Relaxed structures from a DFT study of MoBr2 adsorbed on Mo/N-terminated β-Mo2N(001)

They can include metastable forms and reference structures, such as a clean host or a free molecule. Learned potentials proposed many of the starting structures, and made any amorphous part.

A slab (Br2Mo73N36), relaxed in rev-vdW-DF2 with the first 72 atoms held:
111
Lattice="12.0037 0 0 -3.0009 9.0027 0 0 0 25" pbc="T T F"
Mo 1.511 1.5 6
Mo 7.512 1.5 6
Mo -1.49 4.501 6
Mo 4.511 4.501 6
Mo 1.51 7.502 6
Mo 7.512 7.502 6
N 0.01 0 6.094
N 6.012 0 6.094
N 3.011 3.001 6.094
N 9.013 3.001 6.094
N 0.01 6.002 6.094
N 6.012 6.002 6.094
Mo 4.511 1.5 6.188
Mo 10.513 1.5 6.188
Mo 1.511 4.501 6.188
Mo 7.512 4.501 6.188
Mo -1.49 7.502 6.188
Mo 4.511 7.502 6.188
Mo 3.011 0 7.997
Mo 9.013 0 7.997
Mo 0.01 3.001 7.997
Mo 6.012 3.001 7.997
Mo 3.011 6.002 7.997
Mo 9.013 6.002 7.997
N 1.511 1.5 8.091
N 7.512 1.5 8.091
N -1.49 4.501 8.091
N 4.511 4.501 8.091
N 1.51 7.502 8.091
N 7.512 7.502 8.091
Mo 0.01 0 8.185
Mo 6.012 0 8.185
Mo 3.011 3.001 8.185
Mo 9.013 3.001 8.185
Mo 0.01 6.002 8.185
Mo 6.012 6.002 8.185
Mo 4.511 1.5 9.993
Mo 10.513 1.5 9.993
Mo 1.511 4.501 9.993
Mo 7.512 4.501 9.993
Mo -1.49 7.502 9.993
Mo 4.511 7.502 9.993
N 3.011 0 10.088
N 9.013 0 10.088
N 0.01 3.001 10.088
N 6.012 3.001 10.088
N 3.011 6.002 10.088
N 9.013 6.002 10.088
Mo 1.511 1.5 10.182
Mo 7.512 1.5 10.182
Mo -1.49 4.501 10.182
Mo 4.511 4.501 10.182
Mo 1.51 7.502 10.182
Mo 7.512 7.502 10.182
Mo 0.01 0 11.99
Mo 6.012 0 11.99
Mo 3.011 3.001 11.99
Mo 9.013 3.001 11.99
Mo 0.01 6.002 11.99
Mo 6.012 6.002 11.99
N 4.511 1.5 12.084
N 10.513 1.5 12.084
N 1.511 4.501 12.084
N 7.512 4.501 12.084
N -1.49 7.502 12.084
N 4.511 7.502 12.084
Mo 3.011 0 12.178
Mo 9.013 0 12.178
Mo 0.01 3.001 12.178
Mo 6.012 3.001 12.178
Mo 3.011 6.002 12.178
Mo 9.013 6.002 12.178
N 0.012 0 14.048
N 2.994 3.019 14.045
N 9.03 2.982 14.045
N 0.008 6.002 14.048
N 6.001 0.008 14.071
Mo 7.501 1.491 14.14
Mo 4.523 4.511 14.14
N 6.023 5.993 14.071
Mo 1.513 7.518 14.134
Mo 7.509 7.488 14.134
Mo 1.496 1.512 14.155
Mo -1.475 4.489 14.154
Mo 4.512 7.502 14.23
Mo 4.516 1.516 14.251
Mo 10.562 1.538 14.251
Mo 1.462 4.464 14.251
Mo 7.508 4.486 14.251
Mo -1.49 7.503 14.252
Mo 0.057 0.003 16.043
Mo 3.011 0.002 15.976
Mo 9.059 0.032 16.014
Mo 0.01 3.001 15.978
Mo 3.02 2.958 16.034
Mo 6.012 3.001 15.973
Mo 9.004 3.044 16.034
Mo -0.037 6 16.043
Mo 2.965 5.971 16.014
Mo 9.013 6 15.975
Mo 5.873 6.124 16.154
N 1.446 7.525 16.245
N 7.578 7.48 16.245
Mo 3.149 8.882 16.153
N 1.506 1.514 16.344
N 7.507 1.554 16.257
N 4.517 4.447 16.256
N -1.486 4.488 16.343
Mo 4.513 7.499 17.82
Br 9.183 0.15 18.685
Br 2.842 5.848 18.684

A slab (Br2Mo73N36), relaxed in rev-vdW-DF2 with the first 72 atoms held:
111
Lattice="12.0037 0 0 -3.0009 9.0027 0 0 0 25" pbc="T T F"
Mo 1.511 1.5 6
Mo 7.512 1.5 6
Mo -1.49 4.501 6
Mo 4.511 4.501 6
Mo 1.51 7.502 6
Mo 7.512 7.502 6
N 0.01 0 6.094
N 6.012 0 6.094
N 3.011 3.001 6.094
N 9.013 3.001 6.094
N 0.01 6.002 6.094
N 6.012 6.002 6.094
Mo 4.511 1.5 6.188
Mo 10.513 1.5 6.188
Mo 1.511 4.501 6.188
Mo 7.512 4.501 6.188
Mo -1.49 7.502 6.188
Mo 4.511 7.502 6.188
Mo 3.011 0 7.997
Mo 9.013 0 7.997
Mo 0.01 3.001 7.997
Mo 6.012 3.001 7.997
Mo 3.011 6.002 7.997
Mo 9.013 6.002 7.997
N 1.511 1.5 8.091
N 7.512 1.5 8.091
N -1.49 4.501 8.091
N 4.511 4.501 8.091
N 1.51 7.502 8.091
N 7.512 7.502 8.091
Mo 0.01 0 8.185
Mo 6.012 0 8.185
Mo 3.011 3.001 8.185
Mo 9.013 3.001 8.185
Mo 0.01 6.002 8.185
Mo 6.012 6.002 8.185
Mo 4.511 1.5 9.993
Mo 10.513 1.5 9.993
Mo 1.511 4.501 9.993
Mo 7.512 4.501 9.993
Mo -1.49 7.502 9.993
Mo 4.511 7.502 9.993
N 3.011 0 10.088
N 9.013 0 10.088
N 0.01 3.001 10.088
N 6.012 3.001 10.088
N 3.011 6.002 10.088
N 9.013 6.002 10.088
Mo 1.511 1.5 10.182
Mo 7.512 1.5 10.182
Mo -1.49 4.501 10.182
Mo 4.511 4.501 10.182
Mo 1.51 7.502 10.182
Mo 7.512 7.502 10.182
Mo 0.01 0 11.99
Mo 6.012 0 11.99
Mo 3.011 3.001 11.99
Mo 9.013 3.001 11.99
Mo 0.01 6.002 11.99
Mo 6.012 6.002 11.99
N 4.511 1.5 12.084
N 10.513 1.5 12.084
N 1.511 4.501 12.084
N 7.512 4.501 12.084
N -1.49 7.502 12.084
N 4.511 7.502 12.084
Mo 3.011 0 12.178
Mo 9.013 0 12.178
Mo 0.01 3.001 12.178
Mo 6.012 3.001 12.178
Mo 3.011 6.002 12.178
Mo 9.013 6.002 12.178
N 9.017 3.001 14.039
Mo -1.464 4.466 14.046
N 6.014 6.007 14.038
N -2.973 8.99 14.046
N 6 0.014 14.064
N 3.014 3.004 14.068
N 0.009 6.002 14.052
Mo 7.483 7.524 14.052
Mo 1.531 1.482 14.169
Mo 7.507 1.544 14.164
Mo 10.516 1.472 14.25
Mo 4.544 4.504 14.167
Mo 7.462 4.452 14.238
Mo 1.489 7.516 14.172
Mo -1.415 7.566 14.232
Mo 4.483 1.48 14.259
Mo 1.493 4.484 14.268
Mo 4.515 7.532 14.25
Mo 0.034 0.028 16.041
Mo 0.008 2.994 15.967
Mo 2.987 6.001 15.966
Mo 0.003 8.991 15.995
Mo 6.013 8.985 15.96
Mo 2.985 2.998 16.061
Mo 8.957 2.961 16.1
Mo 6.104 3.103 16.074
Mo 5.981 5.949 16.099
Mo 0.052 6.022 16.053
Mo 3.013 8.979 16.053
N -1.429 4.486 16.157
N 7.515 7.553 16.171
N 7.485 1.446 16.308
N 4.442 4.492 16.299
Mo 8.893 5.872 16.271
N 1.529 1.491 16.362
N 1.512 7.519 16.369
Mo 7.81 4.793 17.95
Br 9.344 2.932 18.73
Br 5.953 6.33 18.733

A slab (Br2Mo73N36), relaxed in rev-vdW-DF2 with the first 72 atoms held:
111
Lattice="12.0037 0 0 -3.0009 9.0027 0 0 0 25" pbc="T T F"
Mo 1.511 1.5 6
Mo 7.512 1.5 6
Mo -1.49 4.501 6
Mo 4.511 4.501 6
Mo 1.51 7.502 6
Mo 7.512 7.502 6
N 0.01 0 6.094
N 6.012 0 6.094
N 3.011 3.001 6.094
N 9.013 3.001 6.094
N 0.01 6.002 6.094
N 6.012 6.002 6.094
Mo 4.511 1.5 6.188
Mo 10.513 1.5 6.188
Mo 1.511 4.501 6.188
Mo 7.512 4.501 6.188
Mo -1.49 7.502 6.188
Mo 4.511 7.502 6.188
Mo 3.011 0 7.997
Mo 9.013 0 7.997
Mo 0.01 3.001 7.997
Mo 6.012 3.001 7.997
Mo 3.011 6.002 7.997
Mo 9.013 6.002 7.997
N 1.511 1.5 8.091
N 7.512 1.5 8.091
N -1.49 4.501 8.091
N 4.511 4.501 8.091
N 1.51 7.502 8.091
N 7.512 7.502 8.091
Mo 0.01 0 8.185
Mo 6.012 0 8.185
Mo 3.011 3.001 8.185
Mo 9.013 3.001 8.185
Mo 0.01 6.002 8.185
Mo 6.012 6.002 8.185
Mo 4.511 1.5 9.993
Mo 10.513 1.5 9.993
Mo 1.511 4.501 9.993
Mo 7.512 4.501 9.993
Mo -1.49 7.502 9.993
Mo 4.511 7.502 9.993
N 3.011 0 10.088
N 9.013 0 10.088
N 0.01 3.001 10.088
N 6.012 3.001 10.088
N 3.011 6.002 10.088
N 9.013 6.002 10.088
Mo 1.511 1.5 10.182
Mo 7.512 1.5 10.182
Mo -1.49 4.501 10.182
Mo 4.511 4.501 10.182
Mo 1.51 7.502 10.182
Mo 7.512 7.502 10.182
Mo 0.01 0 11.99
Mo 6.012 0 11.99
Mo 3.011 3.001 11.99
Mo 9.013 3.001 11.99
Mo 0.01 6.002 11.99
Mo 6.012 6.002 11.99
N 4.511 1.5 12.084
N 10.513 1.5 12.084
N 1.511 4.501 12.084
N 7.512 4.501 12.084
N -1.49 7.502 12.084
N 4.511 7.502 12.084
Mo 3.011 0 12.178
Mo 9.013 0 12.178
Mo 0.01 3.001 12.178
Mo 6.012 3.001 12.178
Mo 3.011 6.002 12.178
Mo 9.013 6.002 12.178
N 9.033 2.988 14.046
N 6.008 6.011 14.042
N 3.017 9.002 14.037
N 0.016 0.002 14.051
Mo 7.495 1.502 14.076
N 2.998 3.023 14.064
N 0.014 6.007 14.067
Mo 7.521 7.48 14.067
Mo 1.49 1.514 14.174
Mo 4.499 1.543 14.239
Mo 10.579 1.558 14.231
Mo -1.471 4.488 14.171
Mo 4.52 4.547 14.169
Mo 7.534 4.477 14.238
Mo 1.543 7.518 14.158
Mo 1.492 4.494 14.261
Mo -1.499 7.493 14.257
Mo 4.489 7.486 14.339
Mo 0.054 0.028 16.049
Mo 0.006 2.994 15.989
Mo 6.013 2.969 15.955
Mo 9.037 3.054 16.038
Mo 9.023 6.008 15.96
Mo -0.039 8.995 15.966
Mo 5.896 -0.001 16.111
Mo 3.015 2.973 16.052
Mo 6.005 5.879 16.115
Mo -0.025 6.003 16.06
Mo 3.005 6.008 16.072
Mo 5.99 8.972 16.099
N 7.529 1.58 16.179
N 7.602 7.494 16.16
N 4.485 4.425 16.309
N 1.424 7.496 16.285
N 1.515 1.524 16.366
N -1.47 4.502 16.363
Mo 4.662 7.646 17.512
Br 5.97 0.135 18.775
Br 6.161 5.971 18.781

A slab (Br2Mo73N36), relaxed in rev-vdW-DF2 with the first 72 atoms held:
111
Lattice="12.0037 0 0 -3.0009 9.0027 0 0 0 25" pbc="T T F"
Mo 1.511 1.5 6
Mo 7.512 1.5 6
Mo -1.49 4.501 6
Mo 4.511 4.501 6
Mo 1.51 7.502 6
Mo 7.512 7.502 6
N 0.01 0 6.094
N 6.012 0 6.094
N 3.011 3.001 6.094
N 9.013 3.001 6.094
N 0.01 6.002 6.094
N 6.012 6.002 6.094
Mo 4.511 1.5 6.188
Mo 10.513 1.5 6.188
Mo 1.511 4.501 6.188
Mo 7.512 4.501 6.188
Mo -1.49 7.502 6.188
Mo 4.511 7.502 6.188
Mo 3.011 0 7.997
Mo 9.013 0 7.997
Mo 0.01 3.001 7.997
Mo 6.012 3.001 7.997
Mo 3.011 6.002 7.997
Mo 9.013 6.002 7.997
N 1.511 1.5 8.091
N 7.512 1.5 8.091
N -1.49 4.501 8.091
N 4.511 4.501 8.091
N 1.51 7.502 8.091
N 7.512 7.502 8.091
Mo 0.01 0 8.185
Mo 6.012 0 8.185
Mo 3.011 3.001 8.185
Mo 9.013 3.001 8.185
Mo 0.01 6.002 8.185
Mo 6.012 6.002 8.185
Mo 4.511 1.5 9.993
Mo 10.513 1.5 9.993
Mo 1.511 4.501 9.993
Mo 7.512 4.501 9.993
Mo -1.49 7.502 9.993
Mo 4.511 7.502 9.993
N 3.011 0 10.088
N 9.013 0 10.088
N 0.01 3.001 10.088
N 6.012 3.001 10.088
N 3.011 6.002 10.088
N 9.013 6.002 10.088
Mo 1.511 1.5 10.182
Mo 7.512 1.5 10.182
Mo -1.49 4.501 10.182
Mo 4.511 4.501 10.182
Mo 1.51 7.502 10.182
Mo 7.512 7.502 10.182
Mo 0.01 0 11.99
Mo 6.012 0 11.99
Mo 3.011 3.001 11.99
Mo 9.013 3.001 11.99
Mo 0.01 6.002 11.99
Mo 6.012 6.002 11.99
N 4.511 1.5 12.084
N 10.513 1.5 12.084
N 1.511 4.501 12.084
N 7.512 4.501 12.084
N -1.49 7.502 12.084
N 4.511 7.502 12.084
Mo 3.011 0 12.178
Mo 9.013 0 12.178
Mo 0.01 3.001 12.178
Mo 6.012 3.001 12.178
Mo 3.011 6.002 12.178
Mo 9.013 6.002 12.178
N -0.007 0.019 14.045
N 9.011 3.001 14.048
N 6.013 6.002 14.048
N 3.028 8.984 14.045
Mo 1.522 1.51 14.139
N 3.022 2.992 14.071
Mo -1.487 4.516 14.134
Mo 4.509 4.486 14.134
N -0.001 6.011 14.071
Mo 1.499 7.493 14.14
Mo 7.527 1.488 14.154
Mo 1.51 4.501 14.229
Mo 7.497 7.514 14.155
Mo 4.507 1.485 14.251
Mo 10.465 1.464 14.251
Mo 7.512 4.502 14.252
Mo -1.486 7.518 14.251
Mo 4.559 7.54 14.251
Mo 3.011 0 15.973
Mo 6.002 0.043 16.033
Mo 9.013 0 15.978
Mo -0.035 2.969 16.014
Mo 6.012 2.999 15.975
Mo 8.965 2.999 16.043
Mo 3.057 6.033 16.013
Mo 6.059 6.004 16.043
Mo 9.013 6.004 15.976
Mo -2.982 8.96 16.034
Mo 2.872 3.123 16.153
N 4.576 4.479 16.245
N 10.448 4.524 16.245
Mo 0.149 5.879 16.154
N 1.515 1.447 16.256
N 7.517 1.487 16.343
N 7.508 7.516 16.343
N 1.505 7.556 16.257
Mo 1.51 4.502 17.822
Br -0.16 2.849 18.684
Br 3.181 6.155 18.684

A slab (Br2Mo73N36), relaxed in rev-vdW-DF2 with the first 72 atoms held:
111
Lattice="12.0037 0 0 -3.0009 9.0027 0 0 0 25" pbc="T T F"
Mo 1.511 1.5 6
Mo 7.512 1.5 6
Mo -1.49 4.501 6
Mo 4.511 4.501 6
Mo 1.51 7.502 6
Mo 7.512 7.502 6
N 0.01 0 6.094
N 6.012 0 6.094
N 3.011 3.001 6.094
N 9.013 3.001 6.094
N 0.01 6.002 6.094
N 6.012 6.002 6.094
Mo 4.511 1.5 6.188
Mo 10.513 1.5 6.188
Mo 1.511 4.501 6.188
Mo 7.512 4.501 6.188
Mo -1.49 7.502 6.188
Mo 4.511 7.502 6.188
Mo 3.011 0 7.997
Mo 9.013 0 7.997
Mo 0.01 3.001 7.997
Mo 6.012 3.001 7.997
Mo 3.011 6.002 7.997
Mo 9.013 6.002 7.997
N 1.511 1.5 8.091
N 7.512 1.5 8.091
N -1.49 4.501 8.091
N 4.511 4.501 8.091
N 1.51 7.502 8.091
N 7.512 7.502 8.091
Mo 0.01 0 8.185
Mo 6.012 0 8.185
Mo 3.011 3.001 8.185
Mo 9.013 3.001 8.185
Mo 0.01 6.002 8.185
Mo 6.012 6.002 8.185
Mo 4.511 1.5 9.993
Mo 10.513 1.5 9.993
Mo 1.511 4.501 9.993
Mo 7.512 4.501 9.993
Mo -1.49 7.502 9.993
Mo 4.511 7.502 9.993
N 3.011 0 10.088
N 9.013 0 10.088
N 0.01 3.001 10.088
N 6.012 3.001 10.088
N 3.011 6.002 10.088
N 9.013 6.002 10.088
Mo 1.511 1.5 10.182
Mo 7.512 1.5 10.182
Mo -1.49 4.501 10.182
Mo 4.511 4.501 10.182
Mo 1.51 7.502 10.182
Mo 7.512 7.502 10.182
Mo 0.01 0 11.99
Mo 6.012 0 11.99
Mo 3.011 3.001 11.99
Mo 9.013 3.001 11.99
Mo 0.01 6.002 11.99
Mo 6.012 6.002 11.99
N 4.511 1.5 12.084
N 10.513 1.5 12.084
N 1.511 4.501 12.084
N 7.512 4.501 12.084
N -1.49 7.502 12.084
N 4.511 7.502 12.084
Mo 3.011 0 12.178
Mo 9.013 0 12.178
Mo 0.01 3.001 12.178
Mo 6.012 3.001 12.178
Mo 3.011 6.002 12.178
Mo 9.013 6.002 12.178
N 6.018 0.015 14.039
N 5.999 6.002 14.041
Mo 7.588 7.433 14.04
N -2.989 8.993 14.037
Mo 7.515 1.485 14.131
N 3 3.004 14.067
N 9.017 3.004 14.058
N 0.022 6.008 14.069
Mo 1.498 1.501 14.164
Mo 10.554 1.552 14.239
Mo -1.464 4.474 14.173
Mo 4.47 4.539 14.16
Mo 7.514 4.507 14.25
Mo 1.539 7.524 14.172
Mo 4.443 7.465 14.241
Mo 4.495 1.487 14.275
Mo 1.507 4.514 14.276
Mo -1.494 7.51 14.272
Mo -0.04 2.953 16.024
Mo 5.935 3.082 15.962
Mo 2.978 6.014 15.996
Mo 6.003 5.976 16.034
Mo 8.995 5.978 15.983
Mo 6.076 8.907 15.991
Mo 0.01 8.996 15.984
Mo 0 0.075 16.074
Mo 3.031 3.016 16.058
Mo 9.024 3.078 16.088
Mo -0.03 6.022 16.06
Mo 2.997 8.991 16.119
N 7.566 7.447 16.224
N 1.56 1.512 16.295
N 7.351 1.701 16.289
N 1.476 7.494 16.334
N -1.467 4.521 16.362
N 4.451 4.574 16.372
Mo 8.558 1.024 17.844
Br 11.116 1.407 18.411
Br 6.288 0.157 18.803
